Relaxed structures from a DFT study of these cases:
- an O vacancy near the interface of amorphous Al2O3 on amorphous InGaZnO4
- an O vacancy with added H and F near the interface of amorphous Al2O3 on amorphous InGaZnO4

They can include metastable forms and reference structures, such as a clean host or a free molecule. Learned potentials proposed many of the starting structures, and made any amorphous part.

A periodic cell (Al52FGa20HIn20O157Zn20, charge +2), relaxed in r2SCAN:
271
Lattice="11 0 0 0 11 0 0 0 25.6374" pbc="T T T"
O 7.577 9.473 0.242
O 0.283 9.906 0.23
Ga 8.289 3.736 0.323
In 2.572 3.951 0.506
O 5.68 7.163 0.623
Zn 6.966 0.254 0.713
Zn 3.563 0.548 0.707
Ga 5.692 5.291 1.077
O 8.951 5.324 1.084
In 3.571 7.506 1.106
In 9.417 9.088 1.066
O 5.87 3.24 1.178
In 10.938 6.136 1.185
O 1.39 7.713 1.153
O 3.839 5.375 1.345
O 9.096 2.66 1.619
O 3.338 9.823 1.621
O 3.104 2.215 1.662
Zn 0.002 2.891 1.668
O 0.414 0.96 1.751
Zn 1.46 9.65 1.842
O 0.928 4.487 2.196
O 5.822 0.307 2.373
O 9.644 7.54 2.548
O 8.774 10.616 2.456
Ga 5.782 2.14 2.583
O 6.396 5.579 2.862
Zn 8.439 5.817 2.94
Ga 10.347 0.316 3.085
O 4.301 7.709 3.103
Ga 2.848 2.053 3.456
Zn 8.85 2.904 3.512
O 0.383 9.741 3.492
In 4.264 9.902 3.509
O 7.148 2.133 3.834
O 1.053 6.731 3.75
O 4.595 2.727 3.907
Zn 4.973 4.736 3.963
Ga 1.341 4.891 3.992
Ga 10.731 7.995 3.985
In 7.357 10.95 4.129
O 2.931 0.409 4.222
O 9.364 4.579 4.256
Zn 2.876 7.143 4.295
In 6.043 7.351 4.287
O 1.616 3.03 4.351
O 10.091 1.488 4.482
O 6.012 9.416 4.497
O 3.204 5.212 4.609
O 7.932 6.932 5.01
Zn 1.583 10.228 5.012
O 2.948 8.877 5.121
Ga 5.748 2.481 5.493
O 6.178 4.297 5.53
O 8.744 10.09 5.474
Zn 0.139 2.957 5.647
O 10.656 8.171 5.79
O 0.857 4.92 5.942
O 6.605 0.948 5.955
In 8.292 5.028 5.954
O 5.056 6.873 6.122
In 2.806 4.11 6.442
In 9.75 0.572 6.467
O 4.182 2.412 6.619
In 8.651 8.276 6.582
Zn 0.287 6.563 6.728
O 0.804 10.794 6.702
In 3.886 8.351 6.915
Zn 2.776 0.971 7.027
O 9.752 2.651 7.039
O 1.531 2.525 7.146
Zn 5.678 5.433 7.323
O 4.151 10.464 7.301
O 9.4 6.35 7.393
O 1.757 7.722 7.572
In 6.365 10.864 7.665
O 7.439 4.449 7.786
O 7.036 8.861 7.811
Ga 0.786 9.311 7.814
O 8.431 0.467 8.147
O 4.051 4.566 8.113
In 8.096 2.595 8.523
Ga 4.436 2.724 8.562
O 10.083 9.125 8.566
O 6.091 1.898 8.68
In 0.247 3.04 8.738
Zn 8.534 5.545 9.001
O 4.183 8.379 9.042
O 3.318 1.219 9.161
O 5.932 6.162 9.228
Ga 3.874 10.29 9.193
O 1.941 9.801 9.285
Zn 2.283 7.739 9.541
O 10.924 1.176 9.607
O 9.477 3.866 9.637
In 6.288 8.184 9.647
O 1.819 3.903 9.824
O 5.681 10.413 9.838
Ga 9.915 7.962 10.032
In 9.331 10.966 9.982
Zn 1.607 0.499 10.102
Ga 4.626 5.281 10.153
O 0.455 7.034 10.202
O 8.293 7.078 10.218
O 4.536 3.418 10.418
Zn 6.139 1.288 10.578
O 8.087 1.572 10.614
O 3.131 6.388 10.703
Ga 2.862 2.912 11.074
In 1.178 5.417 11.212
O 9.728 9.378 11.268
O 2.17 1.335 11.721
In 9.305 2.897 11.697
O 3.337 9.283 11.837
O 0.223 3.58 11.889
O 5.377 5.877 11.921
Zn 7.483 6.227 11.911
Ga 4.203 7.463 11.941
O 5.866 8.448 11.951
O 5.219 1.171 12.239
Zn 4.979 10.281 12.329
O 8.215 4.53 12.427
O 2.75 4.075 12.571
O 10.111 1.125 12.784
Ga 9.758 8.838 13.031
Ga 0.929 1.103 13.061
O 8.259 7.678 13.19
Al 1.134 3.868 13.348
Ga 2.255 9.012 13.33
Zn 4.331 4.908 13.356
O 0.507 8.166 13.374
O 0.687 5.515 13.461
O 3.276 7.245 13.498
Ga 5.905 1.983 13.693
Ga 6.659 8.397 13.752
O 7.765 2.194 13.856
O 5.814 3.805 13.922
O 1.47 10.627 13.949
Al 7.653 4.032 14.013
O 6.234 10.15 14.062
O 1.082 2.468 14.307
O 9.482 9.86 14.517
Al 0.626 6.821 14.553
In 9.26 0.979 14.764
F 9.336 3.839 14.948
O 7.429 5.507 15.031
O 3.067 9.136 15.105
O 5.734 7.554 15.227
Al 3.62 7.433 15.325
O 5.294 1.409 15.381
O 4.114 5.632 15.363
O 10.197 7.101 15.552
O 1.927 6.66 15.704
Al 1.921 10.344 15.701
Al 6.163 10.882 15.67
Al 5.807 5.656 15.846
O 3.026 3.352 15.867
Al 9.837 8.877 15.946
Al 8.608 6.416 16.028
Al 1.342 2.455 16.104
O 7.815 0.237 16.222
Al 2.489 5.009 16.175
O 2.193 0.931 16.325
O 10.499 1.857 16.327
O 8.213 8.179 16.338
Al 4.563 2.693 16.435
O 0.412 9.585 16.41
O 0.679 4.208 16.464
Al 9.835 3.503 16.721
O 5.729 4.039 16.765
O 5.512 9.697 16.791
Al 6.535 8.192 16.924
O 8.086 2.745 17.236
O 8.924 5.08 17.191
O 3.931 7.611 17.299
O 6.665 6.346 17.362
Al 7.263 4.242 17.614
H 10.981 5.884 17.672
O 2.691 10.077 17.692
Al 7.896 1.086 17.779
O 4.263 1.862 17.945
O 2.58 5.191 17.937
Al 4.183 9.26 17.859
O 1.515 2.451 18.137
Al 0.936 9.522 18.131
Al 2.612 0.958 18.176
Al 2.756 6.863 18.407
Al 1.179 4.185 18.529
O 6.477 0.482 18.645
O 10.293 3.445 18.577
O 0.048 5.744 18.634
O 1.325 7.863 18.568
O 6.785 8.472 18.7
O 10.172 9.067 18.679
O 9.327 0.789 18.773
Al 10.888 1.74 18.814
O 0.853 0.141 18.892
Al 7.193 6.763 19.145
O 7.468 4.656 19.327
Al 9.351 4.938 19.265
O 8.938 6.75 19.365
Al 10.627 7.462 19.354
Al 5.1 1.442 19.493
O 4.563 9.278 19.634
Al 9.47 10.303 19.723
Al 6.384 9.922 19.808
O 3.324 0.792 19.91
O 3.44 6.74 20.02
O 1.751 4.294 20.327
O 5.932 6.327 20.313
O 0.444 1.858 20.545
O 5.976 2.746 20.453
O 7.979 10.175 20.549
Al 0.993 0.129 20.785
Al 6.126 4.566 20.794
Al 4.864 7.713 20.793
O 2.049 9.672 20.849
O 5.563 0.29 20.891
O 9.816 4.682 20.953
O 0.158 7.338 21.005
Al 3.755 10.375 20.997
Al 2.929 5.439 21.081
O 10.437 10.343 21.144
Al 1.293 3.003 21.497
O 6.239 8.711 21.453
O 4.35 4.51 21.603
Al 6.595 1.615 21.832
Al 1.69 8.121 21.817
Al 0.102 5.718 21.907
O 3.645 8.295 22.031
O 1.876 6.252 22.239
Al 7.587 9.589 22.173
O 8.263 2.322 22.253
O 7.186 4.839 22.281
Al 8.865 4.176 22.405
O 2.684 2.437 22.493
O 1.035 0.383 22.586
O 0.464 3.977 22.678
O 3.877 10.922 22.789
Al 4.138 3.342 22.927
Al 10.608 10.206 22.929
O 6.982 0.082 23.026
O 9.057 9.048 23.023
O 5.609 2.38 23.131
O 9.776 5.91 23.111
Al 2.486 0.844 23.341
O 0.751 8.786 23.286
O 5.024 6.422 23.508
Al 6.574 5.746 23.697
Al 4.16 7.897 23.659
Al 9.276 7.434 23.797
Al 5.352 10.822 23.782
Al 8.708 1.711 23.881
O 10.003 0.523 24.202
O 9.315 3.525 24.204
O 7.572 7.144 24.204
O 5.378 9.108 24.259
Al 0.09 3.93 24.371
O 4.054 3.467 24.689
O 2.839 8.032 24.784
O 2.162 0.549 25.003
Al 5.722 2.649 25.026
Al 1.05 8.365 25.034
O 6.681 4.587 25.073
O 7.51 1.948 25.192
O 0.989 5.157 25.229
Al 6.573 8.214 25.22
O 5.208 0.812 25.258
O 10.263 7.647 25.257
O 0.589 2.576 25.368
Al 0.45 0.744 25.521

A periodic cell (Al52FGa20HIn20O157Zn20, charge +2), relaxed in r2SCAN:
271
Lattice="11 0 0 0 11 0 0 0 25.6374" pbc="T T T"
O 7.566 9.472 0.249
O 0.275 9.913 0.245
Ga 8.289 3.741 0.322
In 2.571 3.956 0.505
O 5.68 7.17 0.64
Zn 6.958 0.251 0.718
Zn 3.552 0.55 0.71
Ga 5.692 5.295 1.078
O 8.954 5.328 1.086
In 3.569 7.508 1.108
In 9.409 9.091 1.067
O 5.866 3.24 1.183
In 10.937 6.142 1.179
O 1.387 7.718 1.161
O 3.839 5.376 1.358
O 9.094 2.666 1.619
O 3.333 9.833 1.636
O 3.103 2.218 1.666
Zn 0.001 2.905 1.659
O 0.415 0.975 1.752
Zn 1.456 9.651 1.846
O 0.924 4.499 2.202
O 5.822 0.31 2.388
O 8.768 10.625 2.454
Ga 5.778 2.144 2.586
O 9.641 7.547 2.555
O 6.399 5.583 2.865
Zn 8.443 5.823 2.937
Ga 10.342 0.327 3.076
O 4.297 7.717 3.107
Ga 2.847 2.06 3.458
Zn 8.848 2.913 3.507
O 0.378 9.752 3.496
In 4.262 9.91 3.517
O 7.145 2.146 3.839
O 1.053 6.743 3.77
O 4.594 2.737 3.91
Zn 4.968 4.744 3.954
Ga 1.34 4.901 3.994
Ga 10.728 8.005 3.988
In 7.352 10.954 4.125
O 2.938 0.426 4.249
O 9.37 4.585 4.256
Zn 2.877 7.154 4.304
In 6.044 7.357 4.279
O 1.621 3.041 4.353
O 10.09 1.496 4.477
O 6.008 9.421 4.508
O 3.205 5.221 4.614
O 7.932 6.94 5.01
Zn 1.578 10.236 5.008
O 2.949 8.89 5.128
Ga 5.76 2.492 5.486
O 6.178 4.311 5.529
O 8.742 10.09 5.463
Zn 0.141 2.962 5.639
O 10.659 8.183 5.797
In 8.296 5.038 5.949
O 6.607 0.953 5.952
O 0.859 4.921 5.951
O 5.056 6.886 6.116
In 9.751 0.572 6.449
In 2.81 4.113 6.438
O 4.195 2.421 6.621
In 8.649 8.282 6.578
Zn 0.291 6.569 6.724
O 0.799 10.8 6.698
In 3.893 8.364 6.917
Zn 2.79 0.973 7.002
O 9.766 2.647 7.038
O 1.545 2.516 7.134
Zn 5.686 5.439 7.301
O 4.152 10.481 7.312
O 9.403 6.358 7.389
O 1.765 7.728 7.569
In 6.367 10.874 7.664
O 7.451 4.445 7.781
O 7.043 8.875 7.814
Ga 0.787 9.313 7.801
O 8.436 0.471 8.132
O 4.061 4.574 8.113
In 8.111 2.596 8.517
Ga 4.447 2.726 8.555
O 10.085 9.13 8.563
O 6.104 1.901 8.673
In 0.261 3.024 8.724
Zn 8.546 5.542 8.993
O 4.189 8.392 9.044
O 3.326 1.236 9.192
O 5.941 6.174 9.197
Ga 3.875 10.303 9.204
O 1.94 9.809 9.277
Zn 2.287 7.754 9.537
O 10.926 1.181 9.631
O 9.499 3.867 9.631
In 6.298 8.186 9.643
O 1.845 3.883 9.802
O 5.684 10.425 9.852
Ga 9.921 7.96 10.024
In 9.336 10.954 9.956
Zn 1.603 0.488 10.125
Ga 4.626 5.287 10.103
O 0.461 7.03 10.178
O 8.304 7.071 10.213
O 4.561 3.426 10.408
Zn 6.152 1.312 10.573
O 8.102 1.566 10.605
O 3.139 6.387 10.686
Ga 2.891 2.884 11.051
In 1.182 5.397 11.158
O 9.741 9.38 11.257
O 2.178 1.329 11.738
In 9.336 2.876 11.685
O 3.352 9.3 11.804
O 0.259 3.549 11.868
O 5.403 5.886 11.884
Zn 7.52 6.212 11.909
Ga 4.215 7.466 11.916
O 5.879 8.452 11.932
O 5.21 1.184 12.223
Zn 5.012 10.288 12.267
O 8.238 4.505 12.421
O 2.789 4.058 12.553
O 10.128 1.117 12.806
Ga 9.778 8.847 13.019
Ga 0.943 1.122 13.089
O 8.28 7.688 13.162
Al 1.175 3.879 13.314
Zn 4.403 4.868 13.267
O 0.549 8.204 13.333
Ga 2.294 9.064 13.315
O 0.69 5.523 13.384
O 3.299 7.28 13.479
Ga 5.913 1.954 13.689
Ga 6.684 8.412 13.727
O 7.765 2.155 13.844
O 5.839 3.779 13.916
Al 7.672 4.004 14.006
O 6.248 10.166 14.038
O 1.505 10.655 13.977
O 1.08 2.515 14.324
Al 0.695 6.841 14.462
O 9.508 9.828 14.532
In 9.248 0.94 14.765
F 9.287 3.781 14.973
O 7.467 5.52 14.988
O 3.094 9.144 15.097
O 5.778 7.582 15.209
O 4.222 5.659 15.3
Al 3.689 7.463 15.288
O 5.277 1.395 15.379
O 10.257 7.046 15.492
O 1.972 6.567 15.627
Al 1.955 10.34 15.735
Al 6.149 10.864 15.66
Al 5.888 5.676 15.832
O 3.005 3.374 15.876
Al 9.891 8.826 15.95
Al 8.668 6.374 16.017
Al 1.318 2.445 16.114
O 7.799 0.205 16.223
Al 2.77 5.068 16.172
O 2.198 0.948 16.328
O 10.481 1.85 16.32
H 0.304 5.185 16.317
Al 4.561 2.679 16.436
O 8.276 8.127 16.354
O 0.449 9.555 16.408
O 0.467 4.246 16.478
Al 9.686 3.411 16.794
O 5.716 4.047 16.751
O 5.518 9.669 16.781
Al 6.59 8.193 16.931
O 8.864 5.033 17.184
O 7.999 2.691 17.26
O 3.906 7.586 17.27
O 6.641 6.356 17.364
Al 7.226 4.221 17.665
O 2.703 10.08 17.667
Al 7.868 1.024 17.798
O 2.561 5.179 17.902
Al 4.184 9.233 17.85
O 4.242 1.884 17.956
O 1.455 2.517 18.076
Al 0.942 9.504 18.147
Al 2.585 0.98 18.185
Al 2.748 6.842 18.416
O 6.437 0.452 18.649
O 10.182 3.375 18.597
Al 1.129 4.261 18.614
O 1.353 7.854 18.569
O 6.791 8.47 18.704
O 10.203 9.019 18.673
O 9.321 0.719 18.755
Al 10.858 1.729 18.826
O 0.057 5.66 18.848
O 0.872 0.158 18.867
Al 7.193 6.745 19.157
Al 9.414 4.958 19.289
Al 10.671 7.351 19.315
O 7.443 4.66 19.353
O 8.921 6.747 19.363
Al 5.08 1.434 19.506
O 4.548 9.259 19.628
Al 9.463 10.229 19.716
Al 6.367 9.903 19.822
O 3.311 0.79 19.909
O 3.453 6.703 20.011
O 1.849 4.215 20.341
O 5.932 6.331 20.335
O 0.455 1.857 20.536
O 5.962 2.733 20.464
O 7.969 10.159 20.55
Al 0.984 0.13 20.782
Al 6.127 4.564 20.807
Al 4.851 7.701 20.797
O 2.035 9.672 20.841
O 5.544 0.278 20.899
O 9.772 4.654 21.004
O 0.109 7.383 21.028
Al 3.743 10.361 20.998
Al 2.936 5.421 21.098
O 10.428 10.352 21.137
Al 1.311 2.982 21.514
O 6.218 8.713 21.46
O 4.366 4.514 21.64
Al 6.584 1.601 21.84
Al 1.648 8.119 21.808
Al 0.064 5.728 21.888
O 3.625 8.285 22.024
O 1.85 6.253 22.208
Al 7.577 9.579 22.177
O 8.244 2.307 22.268
O 7.166 4.827 22.308
Al 8.833 4.151 22.426
O 2.696 2.416 22.514
O 1.024 0.389 22.582
O 0.487 3.978 22.677
O 3.864 10.9 22.795
Al 4.141 3.331 22.94
Al 10.597 10.207 22.923
O 6.973 0.071 23.031
O 9.052 9.05 23.027
O 5.601 2.354 23.146
O 9.786 5.904 23.147
Al 2.479 0.827 23.346
O 0.748 8.802 23.297
O 5.012 6.435 23.539
Al 6.562 5.752 23.708
Al 4.144 7.91 23.657
Al 9.274 7.435 23.8
Al 5.343 10.822 23.786
Al 8.7 1.7 23.891
O 9.999 0.519 24.209
O 9.311 3.515 24.208
O 7.567 7.151 24.206
O 5.366 9.111 24.267
Al 0.09 3.944 24.359
O 4.061 3.47 24.702
O 2.831 8.043 24.793
O 2.152 0.542 25.008
Al 5.717 2.639 25.038
Al 1.044 8.378 25.039
O 6.684 4.596 25.087
O 7.503 1.943 25.202
O 0.993 5.16 25.234
Al 6.562 8.216 25.221
O 5.201 0.805 25.27
O 10.259 7.656 25.265
O 0.585 2.585 25.364
Al 0.443 0.751 25.522

A periodic cell (Al52FGa20HIn20O157Zn20, charge +2), relaxed in r2SCAN:
271
Lattice="11 0 0 0 11 0 0 0 25.6374" pbc="T T T"
O 7.528 9.456 0.24
O 0.243 9.897 0.217
Ga 8.279 3.711 0.295
In 2.543 3.948 0.498
Zn 6.92 0.234 0.711
Zn 3.52 0.55 0.696
O 5.666 7.17 0.674
In 9.376 9.077 1.042
Ga 5.672 5.286 1.069
O 8.933 5.303 1.057
In 10.908 6.121 1.125
In 3.546 7.49 1.117
O 5.814 3.224 1.175
O 1.362 7.704 1.151
O 3.818 5.364 1.358
O 9.077 2.654 1.617
Zn 10.987 2.899 1.641
O 0.381 0.961 1.728
O 3.08 2.197 1.688
O 3.281 9.882 1.701
Zn 1.41 9.64 1.815
O 0.906 4.51 2.171
O 5.799 0.302 2.41
O 8.731 10.607 2.443
O 9.617 7.519 2.525
Ga 5.748 2.14 2.581
O 6.388 5.58 2.86
Zn 8.421 5.796 2.901
Ga 10.303 0.325 3.052
O 4.283 7.728 3.116
Ga 2.844 2.065 3.478
Zn 8.843 2.918 3.504
O 0.338 9.739 3.466
In 4.217 9.918 3.559
O 7.123 2.167 3.832
O 1.071 6.744 3.782
O 4.591 2.735 3.93
Ga 10.702 7.97 3.95
Zn 4.978 4.744 3.954
Ga 1.333 4.905 3.973
In 7.332 10.949 4.123
O 9.368 4.598 4.242
O 1.56 3.044 4.277
Zn 2.895 7.144 4.345
In 6.037 7.374 4.287
O 2.91 0.491 4.455
O 10.053 1.484 4.463
O 3.207 5.199 4.6
O 5.96 9.445 4.559
O 7.915 6.963 5.032
Zn 1.461 10.135 5.025
O 2.937 8.912 5.135
Ga 5.858 2.529 5.476
O 6.22 4.358 5.537
O 8.714 10.073 5.454
Zn 0.172 2.921 5.615
O 10.66 8.177 5.751
O 6.717 0.998 5.979
O 0.887 4.918 5.973
In 8.334 5.071 5.956
O 5.007 6.903 6.11
In 9.698 0.561 6.444
Zn 2.965 0.98 6.518
In 2.847 4.146 6.451
O 4.295 2.473 6.615
In 8.674 8.286 6.591
Zn 0.349 6.609 6.71
O 0.705 10.788 6.674
In 3.92 8.435 6.929
O 1.658 2.445 7.038
O 9.82 2.632 7.035
Zn 5.709 5.474 7.305
O 4.189 10.579 7.305
O 9.455 6.377 7.379
O 1.784 7.804 7.576
In 6.441 10.914 7.692
O 7.516 4.47 7.807
O 7.061 8.895 7.809
Ga 0.795 9.382 7.853
O 4.079 4.595 8.118
O 8.497 0.489 8.208
Ga 4.5 2.748 8.548
In 8.172 2.627 8.562
In 0.342 2.912 8.621
O 10.107 9.153 8.616
O 6.161 1.936 8.672
Zn 8.639 5.571 8.997
O 4.224 8.498 9.04
O 5.979 6.243 9.171
Ga 3.925 10.427 9.191
O 1.991 9.898 9.263
O 3.455 1.332 9.442
O 9.655 3.894 9.621
Zn 2.348 7.868 9.558
O 10.957 1.202 9.717
In 6.327 8.248 9.659
O 1.861 3.69 9.828
O 5.755 10.481 9.839
In 9.355 0.004 10.089
Ga 4.731 5.33 10.132
Ga 9.985 7.985 10.071
Zn 1.63 0.491 10.207
O 0.555 7.085 10.186
O 8.37 7.082 10.232
O 4.68 3.492 10.406
Zn 6.196 1.368 10.598
O 8.144 1.678 10.634
O 3.21 6.422 10.633
In 1.342 5.352 10.926
Ga 3.075 2.757 11.037
O 9.838 9.384 11.341
In 9.459 3.036 11.665
O 2.123 1.375 11.81
O 3.314 9.302 11.802
O 5.435 5.949 11.893
Zn 7.552 6.238 11.927
Ga 4.232 7.51 11.928
O 5.873 8.518 11.925
O 5.133 1.245 12.195
O 0.131 4.243 12.189
Zn 4.957 10.333 12.307
O 8.178 4.498 12.408
O 2.819 4.1 12.455
O 10.107 1.238 12.731
Ga 0.898 1.073 13.13
Ga 9.826 8.749 13.094
O 8.262 7.692 13.166
Zn 4.391 4.947 13.274
Ga 2.265 8.99 13.319
Al 1.33 3.932 13.414
O 0.55 7.958 13.404
O 3.295 7.287 13.487
Ga 5.841 1.994 13.689
Ga 6.688 8.459 13.73
O 7.686 2.152 13.859
O 5.797 3.818 13.912
O 1.35 10.533 13.945
Al 7.638 4.006 14.009
O 6.22 10.213 14.01
O 1.055 2.483 14.284
O 9.504 9.81 14.543
O 1.283 5.23 14.55
In 9.169 0.924 14.715
Al 0.755 6.895 14.827
F 9.235 3.76 14.967
O 7.434 5.526 14.995
O 3.2 9.277 15.014
O 5.745 7.623 15.182
O 4.168 5.704 15.255
Al 3.766 7.58 15.32
O 5.203 1.425 15.365
O 10.198 7.063 15.635
Al 6.093 10.903 15.641
Al 1.942 10.323 15.707
O 2.932 3.399 15.841
H 0.309 4.662 15.777
Al 5.834 5.65 15.819
O 2.105 7.009 15.933
Al 2.599 5.151 15.951
Al 9.816 8.861 16.046
Al 1.237 2.417 16.104
Al 8.573 6.382 16.122
O 7.749 0.186 16.204
O 2.15 0.935 16.294
O 10.38 1.752 16.269
O 8.182 8.168 16.348
Al 4.463 2.716 16.424
O 0.445 9.531 16.384
O 0.333 4.056 16.538
O 5.655 4.056 16.747
Al 9.603 3.327 16.807
O 5.489 9.726 16.777
Al 6.492 8.203 16.934
O 8.798 4.969 17.204
O 7.91 2.643 17.26
O 6.648 6.359 17.325
O 4.079 7.635 17.312
O 2.68 10.07 17.645
Al 7.162 4.178 17.67
O 2.479 5.185 17.741
Al 7.828 0.979 17.79
O 4.197 1.881 17.938
Al 4.189 9.289 17.88
O 1.394 2.467 18.079
Al 0.925 9.484 18.119
Al 2.542 0.974 18.166
Al 2.731 6.851 18.244
Al 1.117 4.259 18.518
O 10.084 3.304 18.61
O 1.335 7.851 18.581
O 10.149 8.988 18.583
O 6.398 0.436 18.664
O 9.282 0.67 18.747
O 6.726 8.462 18.712
O 0.021 5.616 18.843
O 0.837 0.117 18.873
Al 10.813 1.699 18.855
Al 7.152 6.733 19.141
Al 9.371 4.922 19.245
O 7.37 4.656 19.347
O 8.886 6.727 19.299
Al 10.648 7.317 19.269
Al 5.043 1.442 19.488
O 4.512 9.292 19.651
Al 9.434 10.175 19.692
Al 6.336 9.9 19.837
O 3.279 0.796 19.893
O 3.429 6.681 19.886
O 1.853 4.17 20.255
O 5.905 6.34 20.344
O 5.911 2.739 20.457
O 7.947 10.123 20.549
O 0.421 1.818 20.552
Al 4.791 7.697 20.742
Al 0.955 0.094 20.78
Al 6.082 4.57 20.797
O 5.511 0.295 20.907
O 2.036 9.663 20.857
O 9.707 4.652 20.977
Al 2.901 5.419 20.99
O 0.04 7.388 20.996
Al 3.722 10.395 20.986
O 10.408 10.291 21.112
Al 1.303 2.98 21.461
O 6.156 8.722 21.467
O 4.32 4.532 21.625
Al 6.535 1.608 21.829
Al 0.008 5.717 21.834
Al 1.614 8.085 21.767
O 3.578 8.171 22.014
O 1.794 6.215 22.111
O 8.201 2.291 22.249
Al 7.537 9.562 22.176
O 7.125 4.811 22.305
Al 8.792 4.127 22.401
O 2.666 2.398 22.493
O 0.988 0.344 22.587
O 0.454 3.958 22.623
O 3.832 10.873 22.792
Al 4.096 3.342 22.926
Al 10.566 10.166 22.905
O 6.947 0.064 23.035
O 9.014 9.03 23.024
O 5.561 2.363 23.142
O 9.764 5.882 23.134
Al 2.444 0.811 23.331
O 0.715 8.753 23.277
O 4.979 6.389 23.637
Al 4.114 7.868 23.648
Al 6.539 5.725 23.713
Al 9.249 7.411 23.783
Al 5.314 10.794 23.778
Al 8.653 1.666 23.867
O 9.959 0.497 24.194
O 9.285 3.489 24.183
O 7.544 7.126 24.205
Al 0.069 3.928 24.31
O 5.336 9.083 24.255
O 4.016 3.45 24.696
O 2.815 8.048 24.803
O 2.125 0.535 24.999
Al 5.682 2.629 25.026
Al 1.022 8.36 25.019
O 6.664 4.57 25.092
O 7.473 1.929 25.197
O 0.976 5.144 25.191
Al 6.528 8.19 25.212
O 5.174 0.785 25.265
O 0.558 2.577 25.342
O 10.231 7.64 25.251
Al 0.406 0.741 25.493
